Relaxed structures: AuBa on amorphous HfO2

The learned potential PET-MAD made the oxide and the electrode by melting and quenching. DFT then relaxed the atoms toward forces of 0.1 eV/Å.

A periodic stack of oxide and electrode (Au15Ba15Hf42O84), relaxed in r2SCAN:
156
Lattice="10.5 0 0 0 10.5 0 0 0 26.698" pbc="T T T"
Hf 6.181 0.107 0.049
Hf 0.644 3.984 0.179
O 2.735 4.332 0.238
O 0.48 8.983 0.234
O 4.566 9.16 0.164
O 5.219 3.622 0.295
O 9.128 0.309 0.442
O 6.404 5.807 0.435
O 9.096 7.18 0.54
O 7.185 8.907 0.591
Hf 0.791 0.474 0.664
O 2.827 7.28 0.722
Hf 4.329 5.555 0.836
Hf 7.447 3.985 0.897
Hf 0.66 7.111 1.19
O 4.788 0.993 1.362
Hf 3.491 2.61 1.381
Hf 7.315 7.207 1.57
O 9.308 3.171 1.711
O 1.459 2.676 1.846
O 0.541 5.224 1.966
Hf 3.739 8.831 2.001
O 2.155 10.054 2.032
Hf 8.507 1.26 2.18
O 5.171 7.131 2.355
O 4.124 4.442 2.486
O 10.404 0.449 2.557
O 6.889 2.7 2.578
O 7.624 5.292 2.588
O 10.255 7.921 2.993
Hf 5.654 0.977 3.221
O 3.839 2.08 3.426
Hf 0.358 3.608 3.369
O 2.386 7.851 3.352
O 7.556 7.891 3.56
O 4.67 9.647 3.579
Hf 0.83 9.598 3.676
O 7.577 0.258 3.761
O 9.121 2.393 3.986
Hf 7.713 3.916 4.193
O 1.986 4.659 4.308
O 9.602 4.905 4.421
Hf 5.867 6.897 4.389
Hf 3.895 3.797 4.474
Hf 9.235 6.89 4.508
O 0.898 2.265 4.939
Hf 2.313 6.621 4.878
O 5.893 3.242 5.023
O 4.311 5.777 5.013
O 2.244 10.354 5.014
O 9.863 10.118 5.079
O 7.258 5.738 5.17
O 0.512 7.151 5.446
Hf 7.562 9.58 5.388
O 5.664 0.491 5.56
O 5.834 8.37 5.692
Hf 4.041 9.574 5.723
Hf 9.615 1.536 5.792
O 8.58 7.957 6.107
O 3.105 7.876 6.232
O 3.337 3.067 6.306
O 8.226 3.094 6.258
Hf 2.146 1.491 6.362
Hf 6.519 2.032 6.638
O 7.983 0.533 6.74
O 3.444 0.184 7.278
O 0.417 1.285 7.353
Ba 0.383 8.624 7.637
Ba 8.142 5.526 7.76
Ba 3.695 4.891 8.261
Au 6.29 3.017 9.143
Au 0.468 5.416 9.439
Ba 4 0.581 9.833
Ba 9.785 2.014 9.799
Au 9.278 7.358 10.511
Au 2.178 3.428 10.588
Au 0.868 9.711 10.807
Au 8.414 9.847 11.276
Au 6.718 1.671 11.544
Ba 7.24 5.107 11.919
Ba 1.65 6.728 12.318
Au 0.53 3.481 12.843
Au 2.795 10.1 12.829
Ba 3.822 2.866 13.412
Ba 5.963 9.332 13.418
Au 8.939 7.655 13.521
Ba 10.114 0.416 13.804
Au 4.763 6.165 13.894
Au 7.069 2.356 14.267
Ba 9.25 4.728 15.165
Au 5.871 4.424 15.815
Au 1.123 5.032 17.519
Ba 3.626 7.122 17.49
Ba 8.778 7.49 18.148
Ba 3.743 3.201 18.228
Au 6.385 5.329 18.376
Ba 9.322 3.156 19.413
O 1.785 7.73 19.407
O 9.536 9.678 19.424
O 1.698 0.374 19.716
O 3.461 5.31 20.038
O 10.035 5.75 19.988
Hf 0.836 9.232 20.336
O 4.115 1.909 20.383
Hf 1.548 5.997 20.414
O 7.64 1.355 20.668
O 8.089 7.942 20.776
O 1.033 2.832 20.964
Hf 5.183 5.686 20.988
Hf 8.309 9.934 21
O 4.671 7.651 21.088
Hf 2.399 1.338 21.282
O 6.103 3.728 21.358
Hf 5.787 1.631 21.552
Hf 9.062 6.419 21.605
O 0.45 7.468 21.741
O 6.154 10.028 21.651
O 2.283 9.568 21.912
O 10.04 9.896 22.022
O 1.725 5.06 22.324
Hf 4.435 9.18 22.262
O 7.013 6.029 22.357
O 4.064 0.803 22.686
Hf 7.622 3.921 22.744
Hf 0.417 3.471 22.825
O 4.452 5.572 22.923
O 1.579 1.761 23.212
O 6.561 2.2 23.368
O 9.398 5.276 23.352
O 9.149 2.636 23.536
Hf 0.799 8.988 23.516
O 4.911 8.315 24.003
Hf 2.751 5.237 24.086
Hf 6.005 6.455 24.141
O 2.154 7.248 24.151
O 3.784 3.284 24.393
O 9.983 7.875 24.501
Hf 3.02 1.302 24.591
O 6.74 4.584 24.554
O 1.136 4.081 24.672
O 2.456 9.773 24.65
O 10.206 10.364 24.753
O 7.625 7.259 25.008
Hf 5.622 2.899 25.077
O 7.602 10.349 25.143
Hf 8.962 1.441 25.167
Hf 9.297 6.052 25.194
O 4.936 1.029 25.317
O 4.29 6.196 25.449
Hf 3.415 8.155 25.46
Hf 8.939 9.003 25.953
O 0.052 2.125 26.212
O 0.601 6.018 26.201
O 8.965 4.428 26.299
O 7.296 2.183 26.367
O 2.523 1.395 26.553

A periodic stack of oxide and electrode (Au15Ba15Hf42O84), relaxed in r2SCAN:
156
Lattice="10.5 0 0 0 10.5 0 0 0 25.4868" pbc="T T T"
Hf 3.439 9.183 0.108
Hf 0.782 1.917 0.232
Hf 3.182 4.514 0.235
Hf 8.575 4.832 0.174
Hf 8.444 9.616 0.239
Hf 5.608 6.82 0.504
O 2.053 0.397 0.619
O 10.001 8.333 0.662
O 4.877 2.959 0.965
O 4.555 0.212 1.129
O 6.975 8.547 1.12
O 7.074 0.804 1.253
O 1.696 5.601 1.342
O 1.881 8.319 1.442
O 7.035 5.576 1.512
O 2.185 2.93 1.664
O 9.616 5.231 1.848
O 4.366 5.439 1.817
O 4.597 8.178 1.828
O 10.246 2.385 1.967
O 9.07 10.125 2.291
Hf 2.951 0.906 2.45
Hf 3.021 6.916 2.479
Hf 6.038 9.805 2.522
O 7.589 3.41 2.626
Hf 5.65 3.972 2.565
Hf 0.714 4.167 2.645
Hf 8.52 1.601 2.697
Hf 0.078 8.695 2.668
O 1.437 10.211 3.097
Hf 8.248 5.54 3.436
O 9.107 7.366 3.529
O 4.309 10.232 3.581
O 1.216 7.215 3.69
O 2.335 4.869 3.78
O 6.188 5.418 3.94
O 6.89 0.991 3.965
O 4.819 2.977 4.106
O 2.482 1.634 4.25
O 9.791 4.376 4.219
O 6.594 9.017 4.299
O 3.682 7.366 4.373
O 9.445 1.446 4.536
O 10.136 9.395 4.813
Hf 1.325 0.121 5.123
Hf 2.982 3.336 5.295
Hf 2.157 6.254 5.292
Hf 4.689 8.985 5.319
Hf 8.135 10.393 5.299
O 8.028 6.086 5.551
Hf 9.457 7.513 5.591
Hf 5.792 1.919 5.739
Hf 10.374 3.046 5.693
O 3.869 5.184 5.943
Hf 5.898 5.602 5.889
O 2.723 9.567 5.984
O 1.392 4.324 6.236
O 5.348 10.499 6.434
O 0.927 1.501 6.508
O 6.364 3.734 6.518
O 0.649 6.943 6.459
O 5.462 7.489 6.522
O 7.606 1.25 6.596
O 3.991 2.294 6.633
O 8.404 8.842 6.591
Ba 3.151 0.49 8.293
Ba 6.875 8.419 8.486
Ba 7.772 2.951 8.671
Ba 1.133 5.476 8.715
Au 9.172 6.609 10.444
Au 6.183 0.229 10.61
Au 1.378 8.099 10.604
Au 9.896 3.897 11.161
Ba 4.469 8.146 11.765
Au 7.819 2.133 11.902
Ba 9.046 9.303 12.24
Au 2.165 10.377 12.183
Ba 1.4 5.743 12.924
Ba 4.749 1.911 13.032
Ba 7.534 5.433 13.096
Ba 0.194 1.991 13.858
Au 6.239 8.302 14.408
Au 7.458 2.754 14.81
Au 4.239 6.133 14.759
Au 10.071 7.306 14.919
Au 7.875 -0.001 14.957
Au 2.985 3.456 15.25
Ba 3.255 9.314 15.406
Au 9.415 4.694 15.712
Au 0.003 9.752 16.006
Au 2.142 1.35 16.842
Ba 1.75 5.856 17.06
Ba 5.764 4.205 17.16
Ba 7.839 8.129 17.318
Ba 9.101 1.796 17.6
O 2.79 8.387 18.124
Hf 1.216 9.636 18.484
O 4.915 0.135 19.045
O 3.968 3.607 18.992
O 7.802 10.466 19.128
Hf 3.391 1.621 19.214
O 6.865 2.576 19.176
O 10.235 8.306 19.15
O 7.132 5.33 19.379
O 6.028 8.018 19.395
Hf 4.146 8.714 19.594
O 10.46 0.347 19.669
O 1.518 5.588 19.727
O 9.629 3.077 19.979
O 4.03 6.561 20.081
O 2.578 10.158 20.082
O 1.964 2.55 20.212
Hf 6.321 0.964 20.25
Hf 7.871 3.76 20.447
Hf 3.18 4.675 20.459
Hf 8.932 9.674 20.525
Hf 6.006 6.4 20.622
Hf 0.317 6.918 20.586
Hf 0.317 1.811 21.03
O 4.45 1.674 21.146
O 8.965 7.772 21.28
O 1.497 8.111 21.495
O 7.038 10.055 21.517
O 5.014 4.758 21.646
O 4.386 9.005 21.724
O 7.257 2.352 21.825
O 9.447 0.44 22.016
O 7.6 5.099 22.039
O 10.26 5.702 22.097
O 2.369 3.941 22.223
O 6.494 7.359 22.329
Hf 2.559 9.523 22.355
O 1.781 0.878 22.454
O 10.091 2.821 22.696
Hf 3.332 2.176 22.781
Hf 8.481 6.785 23.002
Hf 6.091 9.176 23.082
Hf 8.507 1.667 23.389
Hf 6.097 4.427 23.396
Hf 0.667 4.453 23.433
O 5.005 2.727 23.779
O 4.098 0.232 23.94
O 8.083 8.578 23.955
O 6.977 0.382 24.168
O 2.043 8.606 24.163
O 2.035 5.591 24.331
O 2.213 2.913 24.53
O 7.56 3.261 24.548
O 7.232 5.933 24.497
O 9.852 6.105 24.534
O 4.82 5.271 24.726
O 5.084 8.325 24.657
O 9.602 0.847 25.003
O 10.276 3.688 25.146
Hf 5.54 1.401 25.282
Hf 1.143 7.141 25.361
